Relaxed structures: C2/c GdNbO4(110) on Pnna BiTaO4(100)

2 cells of GdNbO4(110) on 1 of BiTaO4(100), with [001] along [001]; the film is strained by −1.5% and −4.9% in the plane and +2.8% along its normal. The learned potential PET-MAD placed the film on the substrate, for up to three pairs of terminations. DFT then relaxed up to 6 Å on each side of the interface, with the rest of the substrate held and the rest of the film rigid, and the same atoms of each slab alone.

The strained slab of C2/c GdNbO4(110) alone (16 Gd, 16 Nb and 64 O atoms), relaxed in r2SCAN+rVV10:
96
Lattice="4.963 0 0 0 11.7559 0 0 0 32" pbc="T T F"
O 2.606 0.924 6.59
O 0.125 6.802 6.59
Gd 4.027 2.612 7.063
Gd 1.546 8.49 7.063
O 3.073 4.646 7.304
O 0.591 10.524 7.304
O 0.58 4.165 7.624
O 3.062 10.043 7.624
Nb 1.776 0.075 7.99
Nb 4.258 5.953 7.99
O 0.436 1.405 8.295
O 2.917 7.283 8.295
O 2.959 2.537 8.928
O 0.477 8.415 8.928
Nb 1.752 3.997 9.106
Nb 4.233 9.876 9.106
O 0.425 5.79 9.575
O 2.907 11.668 9.575
O 2.922 5.202 9.985
O 0.441 11.079 9.985
O 0.677 3.285 10.439
O 3.159 9.163 10.439
Gd 4.403 1.386 10.463
Gd 1.921 7.264 10.463
O 3.201 2.916 11.703
Gd 4.451 4.806 11.704
O 0.72 8.794 11.703
Gd 1.97 10.683 11.704
O 0.975 1.005 12.218
O 3.456 6.883 12.218
O 3.482 0.412 12.508
O 1 6.29 12.508
Nb 2.094 2.31 13.046
Nb 4.576 8.188 13.046
O 0.863 3.668 13.283
O 3.344 9.546 13.283
O 3.349 4.724 13.797
O 0.868 10.602 13.797
Nb 4.614 0.217 14.038
Nb 2.133 6.095 14.038
O 3.228 2.106 14.571
O 0.747 7.984 14.571
O 0.772 1.518 14.875
O 3.253 7.396 14.875
Gd 4.723 3.605 15.368
O 1.018 5.486 15.383
Gd 2.242 9.482 15.368
O 3.5 11.364 15.383
Gd 2.298 1.133 16.631
O 3.521 5.128 16.61
Gd 4.779 7.011 16.631
O 1.039 11.006 16.61
O 1.289 3.222 17.133
O 3.771 9.1 17.133
O 3.796 2.629 17.424
O 1.315 8.507 17.424
Nb 2.409 4.527 17.961
Nb 4.89 10.405 17.961
O 3.659 0.007 18.199
O 1.177 5.885 18.199
O 1.182 1.063 18.713
O 3.663 6.941 18.713
Nb 4.929 2.434 18.953
Nb 2.447 8.312 18.953
O 3.543 4.323 19.487
O 1.061 10.201 19.487
O 1.086 3.735 19.791
O 3.567 9.613 19.791
O 3.792 1.823 20.27
Gd 0.086 5.81 20.261
O 1.31 7.7 20.27
Gd 2.568 11.688 20.261
O 1.395 1.45 21.515
Gd 2.614 3.356 21.5
O 3.876 7.328 21.515
Gd 0.132 9.234 21.5
O 1.613 5.412 21.951
O 4.095 11.29 21.951
O 4.1 4.816 22.376
O 1.618 10.694 22.376
Nb 0.293 0.746 22.824
Nb 2.775 6.624 22.824
O 4.041 2.188 23
O 1.56 8.066 23
O 1.61 3.344 23.648
O 4.092 9.222 23.648
Nb 0.257 4.653 23.97
Nb 2.739 10.531 23.97
O 1.45 0.585 24.32
O 3.932 6.463 24.32
O 3.905 0.087 24.666
O 1.423 5.965 24.666
Gd 2.97 2.111 24.827
Gd 0.489 7.989 24.827
O 4.363 3.773 25.337
O 1.882 9.651 25.337
